Relaxed point defects in SnNbO4 (Cm)

Each is one defect in a periodic cell, named by the atoms that it adds and removes. Nearby atoms may have rearranged, and its site needn't be the most stable one. Unless it was free, the lattice is the bulk crystal's, which may come from another functional.

One interstitial Cu atom (CuNb12O48Sn12, charge +3), relaxed in HSE06:
73
Lattice="6.3296 -5.7474 6.2455 6.3296 5.7474 6.2455 -6.8898 -5.7474 6.2954" pbc="T T T"
O 1.168 -1.949 3.02
Nb 1.751 -0.05 3.024
Sn -1.133 -1.963 3.287
O 3.571 0.132 3.714
O 1.603 -3.789 5.15
O 1.707 -0.183 5.145
O -1.141 -2.178 5.286
O 3.837 -1.946 5.684
O -3.353 -3.808 5.929
Nb 3.382 -3.842 5.935
Nb 3.485 -0.01 5.913
O 3.946 1.864 5.856
Sn 6.012 -1.941 6.162
Sn -0.196 -3.813 6.341
O -1.885 -5.567 7.49
O 5.174 -3.372 7.452
O 5.138 -0.479 7.453
O -4.461 -5.878 7.604
O 2.47 -3.855 7.607
O -2.075 -1.809 7.613
O 2.433 0.091 7.618
O 4.67 3.794 7.627
O 0.885 -1.909 9.073
O -0.745 -7.656 9.21
O 0.826 -5.686 9.191
O 5.926 1.898 9.23
Nb 8.109 1.915 9.214
Nb 1.4 -7.646 9.309
O 7.477 -3.877 9.278
Nb 1.453 -3.806 9.268
Nb 1.507 0.001 9.285
O 5.871 -5.797 9.402
Sn -1.383 -5.72 9.384
Sn 5.298 -3.828 9.38
Sn 5.291 -0.005 9.389
O 7.547 -0.02 9.365
Sn -1.398 -1.895 9.505
Nb 8.071 -1.917 9.459
O -0.746 -3.793 9.65
O 5.954 -1.887 9.859
O 3.33 -3.836 9.962
O 3.343 -0.037 10.022
O 9.887 1.84 9.963
O 9.878 -1.79 10.059
O 3.11 -7.68 10.168
O 1.414 -3.767 11.26
O 1.364 -0.116 11.286
O -1.225 -9.475 11.404
O -1.292 -5.928 11.412
O 5.265 -3.886 11.438
O 0.992 -7.566 11.517
O 8.045 -2.316 11.501
O -1.273 -1.839 11.542
O 5.258 0.313 11.451
Cu 7.405 -4.165 11.925
O 3.419 -5.812 12.079
Nb 3.254 -3.839 12.115
O 3.502 -1.916 12.15
O 10.065 0.018 12.135
Nb 3.235 0.031 12.206
Nb 2.866 -7.708 12.347
Nb 9.9 -1.911 12.34
Sn -0.521 -3.856 12.402
Sn 5.933 -1.836 12.392
Sn -0.439 0.055 12.474
Sn 5.539 -5.992 12.825
O 4.49 -4.041 13.728
O 1.876 -3.838 13.8
O 1.576 -7.723 13.905
O 8.474 -1.82 13.892
O 7.229 -3.84 15.459
Sn 4.949 -3.828 15.632
O 5.642 -5.75 15.682

One interstitial Cu atom (CuNb12O48Sn12, charge +2, atomic moments summing to 0.9 μB), loosely relaxed in HSE06:
73
Lattice="6.3296 -5.7474 6.2455 6.3296 5.7474 6.2455 -6.8898 -5.7474 6.2954" pbc="T T T"
O 1.154 -1.947 2.989
Nb 1.748 -0.009 3.094
Sn -1.057 -1.926 3.154
O 3.558 -0.11 3.79
O 1.696 -3.899 5.187
O -1.007 -1.706 5.213
O 1.589 -0.093 5.169
O 3.449 1.914 5.713
O -2.723 -3.838 5.806
O 3.821 -1.888 5.912
Nb 3.539 -3.82 6.035
Nb 3.444 0.041 6.025
Sn -0.258 -3.855 6.141
Sn -0.187 0.036 6.326
Sn 6.276 1.934 6.254
O -1.87 -5.849 7.538
O -1.873 -1.824 7.534
O 4.885 0.326 7.492
O 4.924 3.493 7.476
O -4.473 -5.583 7.649
O 4.773 -3.884 7.556
O 2.295 -0.005 7.649
O 2.196 -3.795 7.661
O 7.477 -0.007 9.219
Nb 1.469 -7.657 9.346
O 0.883 -5.767 9.259
O 5.913 -5.748 9.319
O -0.696 -3.822 9.256
O 0.881 -1.872 9.295
O 5.91 -1.945 9.277
Nb 8.072 -1.933 9.322
Sn -1.388 -5.718 9.434
Nb 1.455 -3.82 9.365
O 7.515 -3.847 9.406
Sn -1.385 -1.921 9.43
Nb 1.463 0.021 9.373
Sn 5.265 -0.027 9.404
Nb 8.078 1.9 9.401
Sn 5.211 -3.844 9.479
O -0.735 -7.629 9.699
O 5.903 1.895 9.791
O 3.329 -7.598 10.012
O 9.879 -1.804 10.009
O 3.319 -0.091 10.029
O 9.905 1.945 10.048
O 3.238 -3.842 10.135
O 1.416 -7.863 11.341
O 1.183 -3.833 11.43
O 7.915 -1.857 11.402
O 1.405 0.282 11.366
O -1.307 -9.577 11.523
O -1.332 -5.48 11.469
O 5.313 -3.805 11.506
O -1.343 -2.165 11.457
O 5.314 -0.262 11.462
O 10.175 -0.034 12.127
Nb 3.332 -7.626 12.2
O 3.179 -5.742 12.158
O 3.114 -1.923 12.157
Nb 9.771 -1.943 12.245
Nb 3.315 -0.054 12.215
Sn -0.637 -7.581 12.404
Nb 3.104 -3.835 12.356
Sn 12.524 -0.04 12.428
Sn 6.15 -1.973 12.586
Cu 1.367 -9.582 12.746
O 4.359 -3.794 13.838
O 1.841 -7.89 13.87
O 1.796 -3.868 13.912
O 8.671 -1.87 13.879
O 7.153 -3.813 15.369
Sn 4.959 -3.817 15.713
O 5.594 -5.752 15.888

One interstitial Cu atom (CuNb12O48Sn12, charge +1), loosely relaxed in HSE06:
73
Lattice="6.3296 -5.7474 6.2455 6.3296 5.7474 6.2455 -6.8898 -5.7474 6.2954" pbc="T T T"
O 1.168 -1.917 2.998
Nb 1.751 -0.021 3.043
Sn -1.089 -1.913 3.197
O 3.544 0.024 3.788
O 1.601 -3.839 5.114
O -1.035 -1.955 5.232
O 1.588 0.042 5.16
O 3.606 -1.911 5.805
O 3.881 1.912 5.833
O -3.024 -3.835 5.902
Nb 3.492 -3.835 6.014
Nb 3.518 -0.023 6.045
Sn 6.298 1.91 6.228
Sn -0.211 -3.834 6.268
O 4.703 -3.829 7.529
O 4.767 -0.041 7.536
O 4.77 3.867 7.534
O -4.413 -5.808 7.634
O -1.87 -5.802 7.552
O 2.172 -3.842 7.615
O -1.869 -1.874 7.552
O 2.218 0.018 7.634
O 7.494 -3.832 9.12
O 0.873 -5.752 9.228
O 0.869 -1.92 9.224
O 7.493 -0.001 9.238
Nb 1.464 -7.666 9.347
Nb 1.454 -3.835 9.344
Nb 8.08 -1.898 9.29
Nb 1.462 -0.003 9.347
Nb 8.075 1.914 9.331
O 5.912 -5.747 9.444
Sn 5.219 -3.833 9.425
Sn 5.24 -0.005 9.443
O 5.9 1.915 9.434
O -0.708 -7.671 9.459
Sn -1.387 -5.755 9.463
O -0.73 -3.838 9.503
Sn -1.386 -1.918 9.462
O 5.911 -1.92 9.454
O 3.267 -3.833 10.045
O 9.875 -1.949 10.034
O 9.884 1.913 10.026
O 3.286 -7.666 10.057
O 3.284 0.008 10.054
O 1.339 -7.627 11.39
O 1.323 -3.834 11.396
O 7.922 -1.942 11.406
O 1.339 -0.056 11.388
O -1.307 -9.575 11.489
O -1.28 -5.818 11.492
O 5.321 -3.842 11.454
Cu 7.782 -3.822 11.546
O -1.278 -1.861 11.492
O 5.29 0.039 11.479
O 3.463 -5.739 12.091
O 3.469 -1.929 12.084
O 9.955 -0.01 12.051
Nb 3.207 -7.671 12.255
Nb 3.16 -3.833 12.268
Nb 9.848 -1.899 12.288
Nb 3.206 0.006 12.251
Sn -0.509 -7.674 12.522
Sn -0.515 0 12.516
Sn 5.878 -5.793 12.618
Sn 5.865 -1.873 12.623
O 4.492 -3.829 13.787
O 1.92 -7.604 13.883
O 1.919 -3.835 13.889
O 8.548 -1.951 13.88
O 7.216 -3.836 15.511
O 5.618 -5.747 15.715
Sn 4.946 -3.835 15.703
